Relaxed point defects in CdCuNaGeS4 (I-4)

Each is one defect in a periodic cell, named by the atoms that it adds and removes. Nearby atoms may have rearranged, and its site needn't be the most stable one. Unless it was free, the lattice is the bulk crystal's, which may come from another functional.

Cd in place of one Ge atom (Cd7Cu6Ge5Na6S24, charge -1, atomic moments summing to 0.8 μB), loosely relaxed in r2SCAN:
48
Lattice="-2.988 8.9639 -4.9182 2.988 8.9639 4.9182 8.9639 -2.988 -4.9182" pbc="T T T"
Na 6.057 8.958 -6.843
S 7.591 4.645 -6.26
S 4.322 7.091 -6.023
S 7.696 10.85 -5.873
Cd 3.038 2.98 -4.954
Cu 6.094 5.862 -5.045
Cd 2.918 9.074 -4.997
Cu 5.908 12.041 -4.966
Cd 8.967 2.964 -4.879
Cu 6.089 0.108 -4.797
S 7.339 7.373 -3.928
S 1.145 7.613 -3.865
S 4.674 10.454 -3.933
S 4.856 4.395 -3.766
S 7.186 13.593 -3.798
S -1.241 10.436 -3.62
S 7.3 1.562 -3.506
Na 2.994 6.036 -2.658
Na 8.887 11.873 -2.612
Ge 0.043 3.055 -2.477
Ge 0.004 8.947 -2.512
Cd 5.971 8.881 -2.455
Na 3.025 11.92 -2.472
Ge 5.985 14.929 -2.476
Ge 5.942 2.987 -2.444
Na 8.897 6.095 -2.188
S 4.419 1.814 -1.317
S 1.467 10.062 -1.269
S 1.479 16.226 -1.291
S 1.454 4.26 -1.242
S 4.586 13.729 -1.225
S 7.251 4.233 -1.142
S 10.64 7.878 -1.137
S 4.362 7.613 -1.007
S 7.533 10.249 -1.028
Cu 2.98 14.931 -0.081
Cd 0.083 0.046 -0.019
Cu 2.933 2.996 0.022
Cd 0.119 11.824 0.025
Cd 5.827 5.968 0.091
Cu 2.86 8.853 0.129
S 7.855 7.323 1.096
S 4.093 10.607 1.102
S 1.829 13.371 1.145
S 4.098 4.511 1.326
S 1.646 7.38 1.396
Na 5.987 8.98 2.061
Ge 2.983 6.002 2.538

Ge in place of one S atom (Cd6Cu6Ge7Na6S23, charge -2), loosely relaxed in r2SCAN:
48
Lattice="-2.988 8.9639 -4.9182 2.988 8.9639 4.9182 8.9639 -2.988 -4.9182" pbc="T T T"
Na 6.079 8.908 -6.988
S 7.522 4.65 -6.341
S 4.358 7.055 -6.043
S 7.711 10.796 -5.983
Cu 6.03 5.858 -5.026
Cu 5.941 0.134 -4.914
Cd 8.918 3.031 -4.9
Cd 3.068 9.005 -4.88
Cu 5.998 11.844 -4.914
Cd 8.91 8.695 -4.663
S 7.094 13.676 -3.92
S 4.789 4.287 -3.79
S 1.189 7.587 -3.841
S -1.179 10.433 -3.68
S 4.806 10.358 -3.658
S 7.238 1.555 -3.585
Ge 7.334 7.076 -3.531
Na 8.827 11.874 -2.835
Na 2.921 12.019 -2.685
Na 3.116 6.079 -2.602
Ge 0.038 3.101 -2.464
Ge 6.104 8.803 -2.534
Ge 0.026 8.948 -2.505
Ge 5.929 14.999 -2.519
Ge 5.928 2.945 -2.433
Na 9.128 5.824 -1.708
S 1.459 10.156 -1.34
S 4.539 13.728 -1.304
S 4.516 1.754 -1.176
S 1.466 4.318 -1.246
S 7.369 10.232 -1.229
S 1.413 16.2 -1.232
S 4.491 7.899 -1.13
S 10.663 7.959 -1.073
S 7.214 4.047 -0.999
Cd 5.936 6.11 -0.154
Cd 5.916 11.913 -0.06
Cu 3.01 14.943 -0.083
Cd 0.092 0.097 -0.001
Cu 2.965 3.036 -0.007
Cu 2.859 8.989 0.039
S 4.111 4.713 1.114
S 7.74 7.457 1.129
S 1.851 13.341 1.084
S 4.118 10.58 1.209
S 1.665 7.471 1.302
Na 5.948 9 2.368
Ge 2.944 6.045 2.459

Ge in place of one S atom (Cd6Cu6Ge7Na6S23, charge -1, atomic moments summing to 0.5 μB), relaxed in r2SCAN:
48
Lattice="-2.988 8.9639 -4.9182 2.988 8.9639 4.9182 8.9639 -2.988 -4.9182" pbc="T T T"
Na 6.045 8.975 -7.116
S 7.532 4.65 -6.313
S 4.386 7.074 -6.08
S 7.685 10.797 -5.973
Cu 5.95 5.739 -5.001
Cu 5.959 0.13 -4.907
Cd 8.929 3.022 -4.9
Cd 3.051 8.976 -4.879
Cu 5.968 11.883 -4.925
Cd 9.04 8.779 -4.706
S 7.119 13.648 -3.911
Ge 7.241 7.24 -3.776
S 1.192 7.572 -3.816
S 4.721 4.287 -3.736
S 4.825 10.336 -3.692
S -1.186 10.416 -3.669
S 7.213 1.58 -3.609
Na 8.843 11.875 -2.786
Na 2.959 11.99 -2.684
Ge 0.044 3.09 -2.453
Na 3.076 6.087 -2.508
Ge 0.024 8.944 -2.496
Ge 6.071 8.862 -2.466
Ge 5.969 14.965 -2.524
Ge 5.922 2.95 -2.424
Na 9.096 5.854 -1.835
S 1.485 10.138 -1.341
S 4.548 13.743 -1.311
S 4.534 1.755 -1.154
S 1.458 4.284 -1.21
S 7.365 10.234 -1.192
S 1.425 16.208 -1.248
S 7.231 4.109 -1.052
S 4.539 7.878 -1.084
S 10.627 7.937 -1.113
Cu 3.018 14.965 -0.095
Cd 0.087 0.095 -0.019
Cu 2.963 3.005 0.012
Cd 5.902 6.054 -0.01
Cu 2.869 8.97 0.048
Cd 5.877 11.924 -0.049
S 7.796 7.414 1.118
S 1.882 13.376 1.11
S 4.095 4.663 1.171
S 4.116 10.571 1.217
S 1.681 7.45 1.295
Na 5.995 8.999 2.332
Ge 2.944 6.037 2.487

Ge in place of one Na atom (Cd6Cu6Ge7Na5S24, charge +3), relaxed in r2SCAN:
48
Lattice="-2.988 8.9639 -4.9182 2.988 8.9639 4.9182 8.9639 -2.988 -4.9182" pbc="T T T"
Ge 3.059 6.036 -7.455
Ge 5.959 8.978 -7.384
S 4.593 7.406 -6.174
S 7.342 10.542 -6.163
S 7.538 4.807 -6.143
Cu 6.024 -0.012 -4.889
Cd 3.051 2.862 -4.861
Cu 5.985 6.017 -4.944
Cu 5.998 11.874 -4.864
Cd 8.961 8.876 -4.781
Cd 2.998 9.193 -4.753
S 4.994 4.237 -3.863
S 0.971 7.826 -3.94
S 7.189 13.551 -3.756
S 7.368 1.39 -3.655
S 7.132 7.549 -3.672
S -1.432 10.607 -3.668
S 4.782 10.45 -3.51
Na 2.968 6.004 -2.918
Na 8.989 11.928 -2.531
Ge 6.027 2.974 -2.37
Na 8.927 5.927 -2.442
Ge 5.97 8.928 -2.375
Ge -0.046 9.054 -2.403
Na 3.09 12.175 -2.031
S 1.479 4.218 -1.388
S 10.546 7.812 -1.295
S 4.53 1.795 -1.242
S 4.508 7.687 -1.239
S 7.442 10.108 -1.179
S 1.397 10.172 -1.183
S 7.394 4.13 -1.102
S 1.19 15.957 -1.114
S 4.907 14.015 -0.9
Cd 0.063 5.948 -0.19
Cu 2.988 14.954 -0.057
Cu 2.925 2.999 -0.028
Cd 5.902 5.942 -0.007
Cu 2.961 8.913 -0.026
S 4.185 10.468 1.147
S 1.848 13.326 1.083
S 1.742 7.323 1.151
S 7.774 7.37 1.167
S 4.174 4.465 1.257
Ge 2.901 5.89 2.352
Ge 3.033 11.931 2.365
Na 5.915 8.806 2.577
Cd 2.898 8.987 4.765

Ge in place of one Cu atom (Cd6Cu5Ge7Na6S24, charge +3), loosely relaxed in r2SCAN:
48
Lattice="-2.988 8.9639 -4.9182 2.988 8.9639 4.9182 8.9639 -2.988 -4.9182" pbc="T T T"
Na 5.913 9.053 -7.512
S 7.478 4.824 -6.127
S 4.451 7.174 -6.061
S 7.524 10.755 -6.141
Ge 5.973 5.976 -4.916
Cu 6.004 11.951 -4.902
Cd 2.831 9.126 -4.753
S 7.079 1.658 -3.83
S -1.224 10.443 -3.765
S 4.792 4.465 -3.739
S 7.17 7.484 -3.749
S 1.069 7.6 -3.729
S 4.8 10.341 -3.741
S 7.222 13.505 -3.724
Na 2.881 6.041 -2.456
Ge -0.019 9.108 -2.516
Na 8.952 11.821 -2.531
Ge 5.997 14.82 -2.468
Na 3.001 0.002 -2.437
Ge 6.083 3.019 -2.407
Na 9.066 5.96 -2.366
Ge 5.868 8.919 -2.424
Na 3.031 11.995 -2.401
S 4.555 1.898 -1.259
S 1.42 4.18 -1.246
S 4.557 7.699 -1.159
S 10.577 7.804 -1.166
S 7.385 10.028 -1.244
S 1.411 10.122 -1.184
S 1.391 16.123 -1.216
S 7.414 4.215 -1.132
S 4.638 13.778 -1.079
Cd 0.109 12.043 -0.201
Cd 5.907 11.798 -0.136
Cu 2.987 3.035 -0.008
Cu 3.004 8.923 0.016
Cu 8.961 8.892 0.015
Cu 2.93 14.932 -0.014
Cd 0.091 5.862 0.109
Cd 5.994 5.98 0.14
S 4.176 4.559 1.227
S 1.787 7.366 1.181
S 4.172 10.504 1.19
S 1.828 13.325 1.163
S 7.854 7.366 1.299
Ge 3.004 11.931 2.44
Ge 2.982 5.972 2.452
Cd 3.013 8.964 4.854

Ge in place of one Cu atom (Cd6Cu5Ge7Na6S24, charge +2, atomic moments summing to 0.7 μB), relaxed in r2SCAN:
48
Lattice="-2.988 8.9639 -4.9182 2.988 8.9639 4.9182 8.9639 -2.988 -4.9182" pbc="T T T"
Na 5.961 9.064 -7.514
S 7.629 4.688 -6.192
S 4.332 7.29 -6.168
S 7.543 10.767 -6.114
Ge 5.979 5.978 -4.959
Cu 6.003 11.975 -4.903
Cd 2.92 9.086 -4.811
S 7.088 1.638 -3.796
S 1.149 7.583 -3.778
S 4.71 4.38 -3.663
S 7.249 7.586 -3.67
S -1.205 10.385 -3.718
S 4.817 10.372 -3.729
S 7.189 13.548 -3.714
Na 8.948 11.848 -2.568
Ge 0.038 9.021 -2.515
Ge 5.946 14.896 -2.491
Na 3 -0.019 -2.442
Ge 6.024 2.984 -2.404
Na 2.882 6.027 -2.426
Ge 5.929 8.978 -2.418
Na 3.013 11.982 -2.423
Na 9.054 5.955 -2.333
S 4.55 1.842 -1.207
S 1.418 4.151 -1.214
S 7.382 4.195 -1.157
S 4.564 7.743 -1.201
S 1.421 10.121 -1.194
S 7.379 10.12 -1.193
S 1.389 16.122 -1.195
S 10.579 7.802 -1.145
S 4.604 13.78 -1.134
Cd 5.905 11.871 -0.059
Cd 0.078 12.003 -0.136
Cu 2.975 2.996 0.023
Cu 3.002 8.924 0.007
Cu 8.949 8.918 0.005
Cu 2.948 14.93 -0.014
Cd 0.081 5.881 0.082
Cd 5.94 5.961 0.054
S 4.162 4.559 1.221
S 1.795 7.37 1.193
S 7.779 7.356 1.192
S 4.17 10.504 1.2
S 1.834 13.319 1.163
Ge 2.984 5.975 2.462
Ge 2.999 11.925 2.451
Cd 3.011 8.962 4.891

Ge in place of one Cd atom (Cd5Cu6Ge7Na6S24, charge +2), loosely relaxed in r2SCAN:
48
Lattice="-2.988 8.9639 -4.9182 2.988 8.9639 4.9182 8.9639 -2.988 -4.9182" pbc="T T T"
Ge 2.998 6.09 -7.351
Na 6.004 8.956 -7.353
S 7.486 4.733 -6.163
S 4.407 7.195 -6.06
S 7.554 10.768 -6.061
Ge 8.951 -2.963 -4.921
Cu 6.009 -0.05 -4.857
Cd 3.071 2.928 -4.935
Cd 8.892 2.981 -4.907
Cu 0.027 5.916 -4.886
Cu 5.97 5.944 -4.898
Cd 8.946 8.892 -4.944
Cd 3.063 9.043 -4.856
Cu 6.009 11.982 -4.924
S -1.321 10.219 -3.877
S 7.261 13.742 -3.872
S 1.185 7.559 -3.819
S 7.173 1.559 -3.662
S 4.811 4.354 -3.715
S 7.16 7.54 -3.742
S 4.861 10.423 -3.654
Na 8.959 11.912 -2.652
Ge 0.127 2.955 -2.505
Na 3.02 6.001 -2.522
Ge -0.042 8.835 -2.5
Na 2.977 11.974 -2.464
Na 3.01 -0.002 -2.365
Ge 5.981 2.98 -2.418
Na 8.921 5.988 -2.402
Ge 6.028 8.956 -2.446
S 1.327 10.12 -1.313
S 1.403 4.214 -1.21
S 4.585 7.798 -1.2
S 7.491 10.12 -1.229
S 4.649 13.741 -1.231
S 4.583 1.823 -1.113
S 7.362 4.183 -1.142
S 10.715 7.671 -1.086
S 1.211 16.242 -1.036
Cu 2.941 8.974 -0.073
Cu 2.944 3.023 -0.025
Cd 5.922 5.968 -0.02
S 4.207 10.488 1.137
S 1.833 13.231 1.149
S 1.74 7.413 1.159
S 7.742 7.383 1.187
S 4.111 4.624 1.257
Ge 2.861 6.013 2.451

Cd in place of one Cu atom (Cd14Cu12Ge13Na13S52, charge +1), relaxed in r2SCAN:
104
Lattice="-11.9519 5.9759 0 -8.9639 -8.9639 -4.9182 -2.988 2.988 14.7545" pbc="T T T"
S -16.705 -4.394 -3.775
S -19.108 -1.614 -3.742
Na -8.934 -5.888 -2.651
Ge -17.884 -3.001 -2.519
Ge -11.966 -2.994 -2.455
Na -14.952 -0.005 -2.429
S -10.637 -7.596 -1.344
S -13.365 -4.171 -1.177
S -7.4 -4.185 -1.193
S -16.551 -1.836 -1.171
S -10.554 -1.828 -1.188
S -4.589 -1.81 -1.188
S -13.347 1.793 -1.16
Cd -17.876 0.055 -0.056
Cu -14.933 -2.979 0.027
Cu -8.96 -2.98 0.014
Cd -11.947 -0.035 -0.007
Cd -6.023 -0.016 -0.04
Cu -14.938 2.995 -0.003
Cu -8.947 2.981 -0.022
Cd -11.992 -5.911 0.092
S -10.11 1.353 1.139
S -4.225 1.401 1.133
S -16.132 -4.569 1.218
S -10.124 -4.575 1.218
S -13.739 -1.411 1.219
S -7.762 -1.42 1.212
S -16.107 1.408 1.202
S -13.766 4.619 1.159
S -19.562 -1.318 1.356
Na -11.983 2.919 2.229
Ge -3.039 0.02 2.394
Ge -8.946 -5.92 2.536
Na -11.937 -2.995 2.533
Na -5.956 -2.976 2.474
Ge -14.917 0.011 2.47
Ge -8.95 -0.008 2.462
Na -5.97 2.99 2.468
Na -17.83 -3.013 2.67
S -10.298 4.624 3.569
S -4.367 -1.152 3.734
S -13.51 1.23 3.698
S -7.552 1.182 3.733
S -13.556 -4.807 3.757
S -22.281 -1.164 3.77
S -10.353 -1.16 3.754
S -16.287 -1.134 3.795
S -19.498 1.234 3.782
Cu -11.956 -5.98 4.941
Cd -14.92 -2.983 4.949
Cu -11.97 0.01 4.913
Cu -5.964 0.009 4.929
Cd -14.989 2.947 4.87
Cd -11.958 5.988 4.919
Cd -8.964 -2.957 4.956
Cu -17.923 0.022 4.952
Cd -8.92 2.944 4.978
S -10.768 -4.377 6.11
S -19.108 -1.589 6.097
S -13.124 -1.58 6.11
S -7.146 -1.574 6.121
S -16.738 1.596 6.147
S -10.822 1.64 6.092
S -4.782 1.586 6.141
S -13.329 4.35 6.285
Na -9.012 0.007 7.312
Ge -17.931 -2.996 7.358
Ge -11.943 -2.976 7.381
Na -20.931 -0.025 7.368
Na -14.926 -0.01 7.382
Ge -17.945 2.991 7.404
Ge -11.978 2.972 7.441
Ge -5.988 2.981 7.4
Na -15.049 6.034 7.633
S -13.35 -4.16 8.642
S -16.535 -1.807 8.618
S -19.352 1.783 8.633
S -7.403 1.781 8.632
S -10.548 -1.796 8.667
S -13.366 1.784 8.693
S -16.585 4.142 8.733
S -10.583 4.171 8.679
Cd -11.95 -5.969 9.787
Cu -14.962 -2.994 9.808
Cu -8.962 -2.991 9.841
Cd -17.902 0.015 9.796
Cu -8.966 2.975 9.838
Cd -11.944 0.002 9.86
Cd -6.029 0 9.872
Cu -14.952 2.968 9.875
Cd -11.959 5.973 9.895
S -13.802 -1.372 10.975
S -10.153 1.401 11.042
S -4.186 1.384 11.027
S -13.772 4.576 11.032
S -7.779 4.577 11.002
S -7.795 -1.417 11.06
S -16.151 1.402 11.06
Ge -8.978 -0.005 12.306
Na -11.984 2.969 12.286
Na -5.982 2.988 12.295
Ge -14.957 5.966 12.307
S -10.378 4.777 13.519
S -13.551 7.147 13.572

Cu in place of one Cd atom (Cd12Cu14Ge13Na13S52, charge -1), relaxed in r2SCAN:
104
Lattice="-11.9519 5.9759 0 -8.9639 -8.9639 -4.9182 -2.988 2.988 14.7545" pbc="T T T"
S -19.157 -1.796 -3.941
S -16.71 -4.431 -3.723
Na -8.961 -6.118 -2.776
Ge -17.971 -3.017 -2.527
Ge -11.947 -2.988 -2.46
Na -15 -0.047 -2.511
S -7.46 -4.259 -1.281
S -10.529 -7.759 -1.232
S -13.344 -4.166 -1.181
S -16.588 -1.826 -1.217
S -10.559 -1.818 -1.17
S -13.42 1.744 -1.219
S -4.646 -1.862 -1.132
Cd -11.928 -5.988 -0.031
Cu -14.975 -2.993 -0.015
Cu -8.954 -3.03 -0.011
Cd -17.953 0.004 -0.027
Cd -11.99 -0.016 -0.016
Cd -5.999 0.01 0.005
Cu -0.021 -0.003 -0.005
Cu -14.897 3.005 0.038
Cu -9.002 3.026 -0.036
S -13.732 4.758 0.991
S -10.129 1.335 1.146
S -16.147 -4.595 1.182
S -10.159 -4.588 1.21
S -19.729 -1.409 1.194
S -13.779 -1.417 1.192
S -7.774 -1.435 1.188
S -16.135 1.387 1.193
S -4.212 1.421 1.198
Na -11.954 3.099 2.111
Ge -2.959 0.011 2.399
Ge -8.963 -5.987 2.467
Na -17.908 -2.967 2.488
Na -11.965 -2.991 2.474
Na -5.956 -2.976 2.486
Ge -14.929 0.007 2.469
Ge -8.978 -0.049 2.458
Na -5.985 2.97 2.531
S -13.546 -4.803 3.734
S -22.317 -1.186 3.745
S -4.338 -1.18 3.708
S -19.505 1.178 3.723
S -13.474 1.23 3.65
S -7.592 1.15 3.734
S -10.4 4.747 3.672
S -16.304 -1.17 3.784
S -10.363 -1.212 3.763
Cu -11.966 0.004 4.926
Cu -5.955 -0.018 4.897
Cd -14.888 2.991 4.887
Cd -8.997 2.982 4.884
Cu -11.943 5.976 4.89
Cu -11.957 -5.982 4.956
Cd -14.928 -3.015 4.967
Cd -8.961 -3.03 4.953
Cu -17.934 -0.003 4.954
S -13.115 -1.624 6.131
S -7.138 -1.609 6.097
S -16.705 1.604 6.098
S -10.774 1.599 6.13
S -4.793 1.598 6.086
S -13.129 4.406 6.12
S -10.733 -4.425 6.159
S -19.147 -1.535 6.199
Na -8.941 0.005 7.35
Ge -17.928 -2.984 7.394
Ge -11.937 -3.028 7.433
Na -14.913 -0.005 7.38
Ge -17.892 2.991 7.382
Ge -11.947 3.012 7.397
Ge -5.982 2.982 7.375
Na -14.944 5.995 7.379
Na -21.042 -0.016 7.741
S -16.499 -1.817 8.644
S -10.523 -1.778 8.637
S -19.273 1.824 8.684
S -13.349 1.828 8.661
S -7.379 1.8 8.65
S -16.522 4.201 8.661
S -10.555 4.196 8.684
S -13.184 -4.23 8.81
Cu -14.903 -3.058 9.802
Cd -17.908 -0.027 9.839
Cd -11.951 0.002 9.822
Cu -9.02 -3.037 9.867
Cd -5.985 0.008 9.876
Cu -14.934 3.016 9.862
Cu -8.954 2.997 9.865
Cd -11.951 6.007 9.896
S -13.777 -1.381 10.989
S -7.816 -1.4 11.012
S -16.122 1.399 11.028
S -10.17 1.405 11.035
S -4.213 1.415 11.074
S -7.753 4.547 11.093
S -13.766 4.616 11.07
Ge -9.011 -0.024 12.299
Na -11.98 2.987 12.315
Ge -14.975 5.995 12.364
Na -5.906 2.975 12.587
S -10.385 4.797 13.561
S -13.753 7.175 13.778

One Cu vacancy (Cd13Cu12Ge13Na13S52, charge -1), relaxed in r2SCAN:
103
Lattice="-11.9519 5.9759 0 -8.9639 -8.9639 -4.9182 -2.988 2.988 14.7545" pbc="T T T"
S -16.722 -4.367 -3.769
S -19.12 -1.594 -3.662
Na -14.881 0.006 -2.595
Ge -11.933 -3.013 -2.458
Ge -17.876 -3.001 -2.429
Na -8.966 -6.108 -2.122
S -13.371 -4.166 -1.216
S -7.321 -4.139 -1.183
S -16.441 -1.755 -1.25
S -10.574 -1.778 -1.197
S -4.545 -1.796 -1.188
S -13.347 1.791 -1.218
Cd -11.974 -5.964 -0.048
Cu -14.943 -2.978 0
Cu -8.978 -3.001 -0.038
Cd -17.875 -0.012 0.002
Cd -11.945 0.033 0.047
Cd -5.958 0.009 -0.022
Cu -14.884 3.016 0.015
Cu -8.985 2.967 0.027
Cd -11.957 5.958 0.09
S -19.815 -1.275 1.009
S -7.831 -1.339 1.113
S -16.106 -4.59 1.182
S -10.207 -4.514 1.188
S -13.733 -1.41 1.201
S -16.084 1.391 1.171
S -4.182 1.379 1.2
S -10.217 1.472 1.29
S -13.734 4.553 1.28
Na -18.094 -3.01 2.144
Na -6.044 -3.02 2.286
Ge -8.945 -5.926 2.382
Na -6.005 2.972 2.441
Na -11.99 -2.992 2.535
Ge -14.962 -0.039 2.457
Ge -8.977 0.024 2.453
Ge -3.025 -0.016 2.519
Na -11.977 3.074 2.842
S -16.43 -1.261 3.62
S -22.299 -1.181 3.637
S -4.48 -1.27 3.676
S -10.347 -1.194 3.719
S -19.528 1.211 3.718
S -7.547 1.158 3.727
S -13.556 -4.806 3.759
S -13.609 1.103 3.795
S -1.709 1.064 3.899
S -10.232 4.881 3.861
Cu -11.898 -5.994 4.88
Cd -15 -2.985 4.872
Cd -8.95 -2.972 4.93
Cu -17.933 -0.028 4.873
Cu -11.936 -0.017 4.927
Cu -5.95 -0.019 4.928
Cd -8.941 2.966 4.877
Cd -14.985 2.977 4.951
S -13.047 4.25 5.96
S -10.746 -4.402 6.101
S -19.131 -1.585 6.109
S -13.148 -1.643 6.085
S -7.168 -1.582 6.143
S -16.771 1.548 6.112
S -10.701 1.516 6.124
S -4.799 1.594 6.11
Na -14.796 5.958 7.098
Ge -11.951 2.93 7.327
Ge -17.939 -2.987 7.375
Ge -11.966 -3.033 7.377
Na -20.909 0.004 7.43
Na -14.914 -0.005 7.366
Ge -17.914 2.985 7.377
Ge -5.973 2.987 7.378
Na -8.943 -0.02 7.473
S -16.504 -1.829 8.642
S -10.569 -1.844 8.646
S -16.456 4.195 8.569
S -10.56 4.171 8.581
S -13.354 -4.218 8.657
S -19.294 1.821 8.689
S -13.302 1.752 8.674
S -7.361 1.813 8.667
Cd -17.894 -0.021 9.804
Cd -5.915 0 9.776
Cu -14.899 3.006 9.8
Cu -8.997 3.005 9.804
Cd -11.943 5.994 9.76
Cu -14.908 -2.989 9.874
Cu -8.986 -3.024 9.865
Cd -11.947 -0.071 9.894
S -7.765 -1.368 10.971
S -16.061 1.356 10.961
S -10.144 1.394 11.011
S -4.142 1.392 11.005
S -13.721 4.594 11.01
S -7.804 4.571 11.022
S -13.693 -1.482 11.133
Na -5.969 2.976 12.237
Ge -8.931 0.017 12.28
Na -11.943 2.982 12.281
Ge -14.921 5.976 12.292
S -10.372 4.795 13.573
S -13.551 7.164 13.587

One Na vacancy (Cd13Cu13Ge13Na12S52, charge -1), relaxed in r2SCAN:
103
Lattice="-11.9519 5.9759 0 -8.9639 -8.9639 -4.9182 -2.988 2.988 14.7545" pbc="T T T"
Cd -8.961 -8.857 -4.811
S -16.758 -4.36 -3.746
S -19.171 -1.493 -3.598
Ge -17.951 -2.951 -2.473
Ge -11.928 -3.028 -2.468
Na -14.945 -0.009 -2.46
S -10.453 -7.739 -1.323
S -7.479 -4.242 -1.335
S -13.34 -4.189 -1.183
S -16.538 -1.805 -1.179
S -10.555 -1.813 -1.184
S -4.608 -1.825 -1.18
S -13.354 1.801 -1.189
Cd -11.839 -5.993 -0.12
Cd -18.038 0.002 -0.119
Cu -14.938 -2.999 -0.01
Cu -8.927 -3.029 -0.037
Cd -11.955 -0.017 -0.023
Cd -5.966 -0.003 0.012
Cu -14.956 2.974 0.005
Cu -8.976 3 -0.008
S -16.168 1.359 1.141
S -16.126 -4.586 1.183
S -10.148 -4.57 1.206
S -19.74 -1.414 1.201
S -13.761 -1.402 1.186
S -7.779 -1.412 1.172
S -10.15 1.388 1.175
S -4.168 1.391 1.184
S -13.758 4.581 1.166
Na -17.928 -2.987 2.445
Na -5.963 -2.994 2.448
Ge -14.971 -0.002 2.432
Ge -8.958 -0.009 2.443
Na -11.95 2.994 2.445
Na -5.981 2.996 2.438
Ge -8.964 -5.979 2.451
Na -11.958 -2.994 2.459
Ge -2.951 0.014 2.467
S -13.544 -4.797 3.725
S -22.309 -1.195 3.732
S -16.342 -1.195 3.729
S -10.358 -1.188 3.721
S -4.366 -1.186 3.726
S -19.516 1.182 3.732
S -13.562 1.185 3.7
S -7.561 1.174 3.721
S -10.358 4.789 3.727
Cu -11.95 -5.983 4.916
Cd -14.942 -2.998 4.914
Cd -8.96 -2.991 4.916
Cu -17.925 -0.002 4.925
Cu -11.961 0.004 4.896
Cu -5.954 0.004 4.918
Cd -14.939 2.987 4.912
Cd -8.964 2.989 4.893
Cu -11.984 5.983 4.883
S -10.764 -4.385 6.098
S -19.113 -1.591 6.12
S -13.141 -1.591 6.088
S -7.153 -1.589 6.106
S -16.737 1.589 6.119
S -10.769 1.591 6.092
S -4.752 1.62 6.06
S -13.138 4.373 6.106
Ge -5.955 2.98 7.35
Ge -17.92 -2.987 7.392
Ge -11.953 -2.986 7.374
Na -20.928 -0.003 7.399
Na -14.922 0 7.394
Na -8.969 0.006 7.38
Ge -17.928 2.989 7.389
Ge -11.958 2.97 7.386
Na -14.944 5.981 7.353
S -13.363 -4.17 8.618
S -10.542 -1.81 8.624
S -7.353 1.796 8.629
S -10.55 4.17 8.639
S -16.517 -1.808 8.663
S -19.33 1.805 8.659
S -13.319 1.776 8.685
S -16.521 4.173 8.653
Cd -17.921 0.002 9.837
Cu -14.919 2.984 9.847
Cu -8.954 2.974 9.825
Cd -11.947 5.97 9.836
Cu -14.904 -2.961 9.874
Cu -8.988 -3.026 9.874
Cd -11.96 -0.104 9.936
Cd -5.984 -0.012 9.851
S -7.785 -1.396 11.02
S -16.108 1.379 11.022
S -10.148 1.387 11.002
S -4.183 1.4 11.027
S -13.753 4.598 11.046
S -7.781 4.576 11.027
S -13.695 -1.492 11.155
Ge -9.007 -0.026 12.306
Na -11.95 2.973 12.288
Na -5.989 2.969 12.322
Ge -14.943 6.002 12.321
S -10.362 4.788 13.569
S -13.577 7.197 13.608

Na in place of one Cd atom (Cd12Cu13Ge13Na14S52, charge -1), relaxed in r2SCAN:
104
Lattice="-11.9519 5.9759 0 -8.9639 -8.9639 -4.9182 -2.988 2.988 14.7545" pbc="T T T"
S -16.739 -4.398 -3.699
S -19.047 -1.537 -3.68
Na -8.968 -6.004 -2.477
Ge -17.903 -2.94 -2.457
Na -14.948 0.007 -2.463
Ge -11.961 -2.987 -2.449
S -13.34 -4.185 -1.172
S -7.383 -4.177 -1.194
S -10.566 -1.794 -1.179
S -4.578 -1.82 -1.193
S -13.348 1.792 -1.205
S -16.477 -1.816 -1.148
Cd -11.939 -6.011 -0.033
Cu -14.908 -3.002 0.037
Cu -8.971 -2.99 0.003
Cd -17.935 -0.03 -0.037
Cd -11.958 0.027 0.007
Cd -5.951 -0.014 0.007
Cu -14.965 2.946 0.003
Cu -8.95 2.949 -0.006
Na -11.943 5.965 -0.002
S -16.121 -4.584 1.201
S -10.164 -4.585 1.183
S -19.744 -1.393 1.188
S -13.732 -1.394 1.211
S -7.782 -1.394 1.19
S -16.154 1.361 1.188
S -10.151 1.402 1.216
S -4.19 1.397 1.209
S -13.825 4.515 1.216
Na -17.933 -2.984 2.442
Ge -3.01 -0.057 2.444
Ge -8.975 -5.975 2.462
Na -11.96 -3.002 2.478
Na -5.982 -2.996 2.458
Ge -14.944 -0.006 2.464
Ge -8.97 -0.003 2.471
Na -11.955 3.044 2.464
Na -5.981 2.974 2.488
S -22.313 -1.193 3.735
S -16.338 -1.2 3.732
S -10.368 -1.194 3.732
S -19.536 1.186 3.74
S -13.547 1.202 3.71
S -1.607 1.152 3.714
S -10.335 4.819 3.741
S -13.549 -4.797 3.753
S -4.433 -1.183 3.76
S -7.581 1.18 3.75
Cu -11.946 -5.981 4.934
Cd -8.997 -2.997 4.946
Cu -17.934 -0.01 4.915
Cu -11.952 0.022 4.898
Cu -5.997 0.005 4.947
Cd -14.953 2.998 4.885
Cd -8.971 3.007 4.908
Cu -11.959 5.97 4.913
Cd -14.934 -2.987 4.951
S -10.806 -4.363 6.118
S -19.121 -1.603 6.1
S -7.186 -1.597 6.114
S -13.139 -1.549 6.077
S -16.743 1.588 6.095
S -10.757 1.591 6.101
S -4.794 1.598 6.115
S -13.144 4.374 6.102
Ge -17.933 -2.999 7.376
Ge -12.02 -2.973 7.397
Na -20.948 -0.001 7.363
Na -14.961 -0.013 7.375
Na -8.973 -0.012 7.404
Ge -17.938 2.978 7.368
Ge -11.956 2.976 7.371
Ge -5.976 2.989 7.394
Na -14.944 5.976 7.375
S -13.417 -4.121 8.622
S -16.561 -1.791 8.644
S -10.567 -1.808 8.645
S -19.335 1.801 8.637
S -13.35 1.776 8.63
S -16.534 4.161 8.631
S -10.557 4.168 8.633
S -7.365 1.787 8.655
Cu -14.979 -2.975 9.839
Cu -8.94 -2.984 9.849
Cd -17.968 -0.016 9.845
Cd -11.958 -0.029 9.829
Cu -14.957 2.948 9.81
Cu -8.967 2.976 9.828
Cd -5.941 0.005 9.859
Cd -11.966 5.955 9.855
S -13.774 -1.4 11.036
S -7.769 -1.365 11.013
S -16.145 1.382 11.023
S -10.168 1.395 11.014
S -4.141 1.376 11.037
S -13.763 4.524 10.98
S -7.778 4.566 11.024
Ge -8.975 0.007 12.291
Na -11.955 2.993 12.299
Na -5.945 2.978 12.309
Ge -14.88 5.949 12.304
S -13.469 7.092 13.519
S -10.338 4.761 13.569
